Relaxed structures from a DFT study of F on O's site in amorphous In2O3

They can include metastable forms and reference structures, such as a clean host or a free molecule. Learned potentials proposed many of the starting structures, and made any amorphous part.

A periodic cell (FIn72O107, charge +1), relaxed in r2SCAN:
180
Lattice="13.4333 0 0 0 13.4333 0 0 0 13.4333" pbc="T T T"
In 13.097 8.062 0.066
In 9.767 10.022 0.086
O 11.916 0.4 0.202
In 9.916 6.677 0.203
In 2.032 10.798 0.19
In 7.506 1.169 0.326
O 6.791 3.086 0.257
O 1.055 3.98 0.413
O 5.58 7.392 0.398
O 3.948 4.704 0.73
In 12.547 4.779 0.849
O 3.025 12.442 0.934
In 12.6 11.874 0.962
O 11.164 8.417 1.062
O 0.523 9.641 1.154
In 7.946 4.417 1.344
O 6 13.372 1.286
In 2.764 2.918 1.402
O 1.112 1.441 1.477
In 7.298 8.326 1.454
O 3.461 9.652 1.536
O 6.111 10.114 1.452
In 10.482 1.267 1.569
In 7.522 11.786 1.73
O 12.019 2.848 1.79
O 8.429 6.532 1.793
O 0.091 6.523 1.928
O 8.718 9.935 1.947
O 10.896 5.426 1.972
O 8.648 0.3 2.118
In 4.891 6.23 2.064
In 1.954 8.297 2.074
O 9.184 3.022 2.37
O 11.068 11.718 2.44
O 0.411 12.145 2.631
In 2.133 13.26 2.638
O 6.363 4.906 2.656
O 3.575 1.48 2.774
O 3.018 6.647 2.825
In 11.579 7.222 2.777
In 4.727 10.466 3.06
In 0.104 2.281 3.208
O 1.87 3.628 3.204
In 5.295 0.375 3.325
F 11.869 0.766 3.306
O 6.432 2.114 3.348
O 6.334 7.666 3.353
In 10.181 10.05 3.436
In 1.226 5.631 3.493
In 10.737 3.902 3.572
O 6.363 11.877 3.552
O 3.645 12.192 3.809
In 8.336 1.586 3.944
In 8.156 6.708 4.049
O 9.982 7.938 3.958
O 1.379 8.725 4.043
In 12.385 12.246 4.111
O 12.73 3.862 4.35
O 1.241 0.958 4.451
In 6.072 3.916 4.464
In 3.028 2.379 4.645
O 12.51 6.89 4.56
O 11.947 10.294 4.584
O 10.157 2.201 4.766
O 9.563 5.197 4.8
O 4.686 9.451 4.884
O 9.032 10.726 4.969
O 4.171 4.062 5.201
In 13.032 8.779 5.283
O 4.583 0.976 5.405
In 7.273 11.689 5.426
O 7.87 0.216 5.451
O 1.481 5.616 5.46
O 6.799 5.687 5.498
In 5.868 7.814 5.641
In 2.75 8.872 5.559
O 7.317 2.855 5.819
In 10.793 6.631 5.858
In 3.655 12.328 5.948
O 8.006 7.976 5.98
O 12.361 13.091 6.075
In 0.206 4.147 6.331
O 1.97 2.794 6.446
In 10.893 1.5 6.51
O 3.855 7.329 6.525
O 2.42 10.711 6.516
In 0.657 0.802 6.585
In 3.209 5.309 6.557
In 6.399 1.075 6.662
In 8.379 4.354 6.677
O 11.252 8.478 6.75
In 9.336 9.563 6.677
O 5.564 12.141 6.71
O 0.893 8.515 6.835
O 12.253 5.558 7.009
O 2.509 0.076 7.223
O 12.72 2.379 7.152
O 7.765 10.92 7.33
O 9.529 5.929 7.482
In 3.25 1.877 7.843
O 9.878 3.077 7.757
O 1.471 5.253 7.935
O 6.023 8.192 7.887
O 10.367 0.226 8.069
O 5.256 2.166 8.122
In 0.32 6.949 8.081
In 7.788 7.061 8.12
O 10.437 10.892 8.094
In 1.533 10.08 8.327
In 12.028 12.239 8.34
In 5.981 10.704 8.386
O 7.564 0.643 8.483
In 11.018 4.761 8.518
O 7.299 4.894 8.562
O 4.049 5.235 8.557
O 0.152 0.271 8.741
In 4.125 7.787 8.747
O 9.104 8.571 8.669
In 8.849 12.098 8.756
In 11.194 8.873 8.943
O 4.17 9.938 9.018
O 12.903 10.27 8.951
O 1.971 8.108 9.135
In 9.317 1.631 9.336
In 5.555 4.051 9.311
O 2.108 2.635 9.393
O 12.161 7.006 9.398
O 12.823 4.133 9.533
In 13.002 2.106 9.595
O 5.512 12.373 9.743
In 2.252 4.783 9.767
O 1.857 11.346 9.903
In 6.123 0.931 9.992
O 7.664 10.714 9.978
O 7.653 6.998 10.381
O 10.331 4.967 10.505
O 11.092 1.738 10.599
In 3.813 11.372 10.611
O 12.126 12.447 10.553
O 8.982 13.125 10.619
O 4.988 2.521 10.692
O 8.335 2.902 10.676
In 8.193 5.004 10.717
O 3.946 7.147 10.778
In 8.438 8.917 10.776
In 0.892 12.904 10.825
In 12.433 5.581 11.019
O 10.549 9.38 10.962
O 1.125 5.984 11.131
In 12.403 10.488 11.247
In 2.836 2.003 11.282
O 6.085 4.995 11.32
In 2.039 8.102 11.268
O 3.08 13.352 11.351
O 0.673 1.515 11.454
O 3.133 4.14 11.57
In 5.843 7.071 11.643
O 0.082 8.821 11.634
In 7.057 11.886 11.577
O 6.314 9.079 11.714
In 10.139 3.198 11.935
In 10.658 13.306 11.874
O 6.43 0.461 12.052
O 3.082 9.8 12.078
O 5.104 11.503 12.379
O 12.104 3.648 12.528
In 5.115 3.616 12.617
O 0.468 11.763 12.62
O 9.008 4.889 12.908
O 11.947 6.376 12.883
O 11.22 11.282 12.901
In 2.268 5.444 12.969
O 8.7 8.295 12.966
O 9.515 1.48 13.088
O 3.793 1.974 13.228
In 4.905 9.556 13.227
O 8.332 11.64 13.207
In 4.475 13.362 13.185
In 13.277 2.016 13.322
O 1.87 7.423 13.405

A periodic cell (FIn72O107, charge +1), relaxed in HSE06:
180
Lattice="13.4333 0 0 0 13.4333 0 0 0 13.4333" pbc="T T T"
In 13.122 8.041 0.077
O 11.897 0.412 0.191
O 6.799 3.091 0.245
In 9.931 6.686 0.21
In 9.77 10.043 0.154
In 2.028 10.784 0.199
In 7.505 1.174 0.316
O 1.053 3.97 0.401
O 5.595 7.391 0.394
O 3.938 4.686 0.702
In 12.547 4.771 0.846
O 3.013 12.434 0.934
In 12.58 11.912 0.954
O 11.194 8.384 1.071
O 0.57 9.594 1.166
In 7.953 4.423 1.331
O 5.998 13.383 1.288
In 2.76 2.897 1.384
In 10.469 1.318 1.546
O 1.109 1.439 1.466
In 7.305 8.323 1.466
O 3.477 9.655 1.545
O 6.111 10.107 1.471
In 7.501 11.791 1.739
O 12.028 2.844 1.782
O 8.434 6.527 1.779
O 10.911 5.416 1.978
In 4.911 6.211 2.025
O 0.101 6.484 1.953
O 8.709 9.945 1.979
O 8.652 0.321 2.103
In 1.986 8.297 2.084
O 9.189 3.042 2.371
O 11.076 11.666 2.437
O 6.346 4.877 2.624
O 0.396 12.165 2.616
In 2.13 13.255 2.634
O 3.569 1.469 2.771
O 3.051 6.643 2.785
In 11.586 7.199 2.787
In 4.732 10.459 3.078
In 0.098 2.276 3.195
O 1.872 3.609 3.179
In 5.291 0.384 3.33
F 11.842 0.754 3.271
O 6.367 7.647 3.342
O 6.434 2.111 3.377
In 1.306 5.612 3.454
In 10.172 10.045 3.474
In 10.727 3.907 3.59
O 6.357 11.888 3.561
O 3.635 12.18 3.817
In 8.337 1.58 3.926
O 9.982 7.948 3.932
In 8.176 6.732 4.059
O 1.402 8.698 4.058
In 12.374 12.241 4.094
O 1.24 0.974 4.436
O 12.703 3.816 4.356
In 6.069 3.93 4.454
In 3.025 2.379 4.637
O 12.473 6.911 4.586
O 11.957 10.298 4.594
O 10.132 2.201 4.771
O 9.574 5.22 4.809
O 4.682 9.393 4.863
O 9.014 10.728 4.994
O 4.163 4.071 5.171
In 13.036 8.778 5.271
O 7.836 0.243 5.445
O 4.579 0.979 5.396
O 1.479 5.582 5.423
In 7.275 11.719 5.436
O 6.804 5.694 5.471
In 2.754 8.868 5.578
In 5.87 7.781 5.652
O 7.288 2.892 5.84
In 10.789 6.639 5.888
In 3.642 12.337 5.946
O 8.006 7.979 5.984
O 12.353 13.114 6.035
In 0.186 4.157 6.305
O 1.976 2.812 6.435
In 10.898 1.506 6.502
In 3.191 5.292 6.55
O 3.822 7.313 6.54
In 0.634 0.814 6.565
O 2.461 10.691 6.555
In 6.391 1.116 6.66
In 8.367 4.366 6.686
In 9.303 9.57 6.699
O 5.548 12.138 6.691
O 0.864 8.528 6.842
O 11.214 8.492 6.753
O 12.24 5.55 7.024
O 12.719 2.387 7.126
O 2.484 0.1 7.179
O 7.756 10.958 7.351
O 9.52 5.918 7.496
In 3.23 1.884 7.83
O 9.873 3.074 7.752
O 1.454 5.268 7.921
O 6.009 8.088 7.859
O 10.366 0.238 8.059
O 5.228 2.137 8.132
In 0.33 6.96 8.087
In 7.796 7.058 8.143
O 10.43 10.911 8.098
In 1.493 10.097 8.33
In 5.98 10.805 8.397
In 12.013 12.255 8.368
O 7.557 0.66 8.496
In 11.014 4.729 8.514
O 4.009 5.119 8.534
O 7.291 4.892 8.577
O 0.125 0.275 8.73
In 4.125 7.834 8.739
O 9.086 8.585 8.675
In 8.859 12.103 8.78
In 11.187 8.885 8.923
O 12.891 10.296 8.95
O 1.982 8.154 9.138
O 4.252 9.948 9.057
In 9.32 1.633 9.331
In 5.554 4.043 9.311
O 2.099 2.602 9.398
O 12.191 7.047 9.398
O 12.808 4.115 9.547
In 13.01 2.095 9.614
In 2.231 4.744 9.741
O 5.489 12.399 9.759
O 1.877 11.368 9.886
In 6.124 0.929 9.999
O 7.668 10.737 10.01
O 7.671 7.007 10.403
O 10.341 4.985 10.492
O 11.097 1.739 10.591
In 3.813 11.366 10.627
O 12.144 12.436 10.576
O 9.011 13.138 10.617
O 5.009 2.521 10.697
O 8.376 2.925 10.667
In 8.198 5.013 10.725
O 3.967 7.168 10.744
In 8.451 8.93 10.792
In 0.893 12.882 10.85
O 10.559 9.383 10.916
In 12.433 5.608 10.994
O 1.132 5.974 11.094
In 2.844 1.988 11.279
O 6.084 5.004 11.321
In 2.047 8.094 11.269
In 12.379 10.469 11.261
O 3.076 13.344 11.373
O 0.676 1.492 11.46
O 3.119 4.117 11.547
In 5.846 7.08 11.632
In 7.056 11.88 11.609
O 0.104 8.842 11.666
O 6.337 9.072 11.755
In 10.151 3.211 11.921
In 10.674 13.331 11.86
O 6.444 0.448 12.052
O 3.088 9.793 12.095
O 5.104 11.503 12.385
O 12.098 3.631 12.54
In 5.119 3.614 12.61
O 0.466 11.755 12.646
O 9.025 4.905 12.903
In 2.257 5.414 12.939
O 11.968 6.364 12.876
O 11.211 11.271 12.907
O 8.749 8.325 12.979
O 9.51 1.501 13.078
O 3.803 1.966 13.219
In 4.917 9.56 13.24
O 8.316 11.632 13.236
In 4.468 13.352 13.198
In 13.276 2.016 13.319
O 1.873 7.382 13.387
